Relaxed structures from a DFT study of gaseous CCl2BrI; name: bromodichloroiodomethane

They can include metastable forms and fragments. An ion may have rearranged or come apart. Learned potentials proposed many of the starting structures.

The neutral form of CCl2BrI (1 Br, 1 C, 2 Cl and 1 I atoms, singlet), relaxed in ωB97X-D3(BJ):
5
pbc="F F F"
C 0.07 0.016 0.009
Cl 1.35 -0.944 -0.715
Cl 0.596 1.685 0.157
Br -0.343 -0.679 1.758
I -1.673 -0.079 -1.209

The cation of CCl2BrI (1 Br, 1 C, 2 Cl and 1 I atoms, charge +1, doublet), relaxed in ωB97X-D3(BJ):
5
pbc="F F F"
C 0.014 0.054 -0.212
Cl 1.395 0.818 -0.875
Cl -1.317 -0.053 -1.282
Br 0.433 -1.652 0.64
I -0.525 0.834 1.729

The anion of CCl2BrI (1 Br, 1 C, 2 Cl and 1 I atoms, charge -1, doublet), relaxed in ωB97X-D3(BJ):
5
pbc="F F F"
C 0.119 -0.022 0.172
Cl 1.456 -1.132 -0.08
Cl 0.704 1.51 0.797
Br -1.169 -0.795 1.384
I -1.11 0.438 -2.272
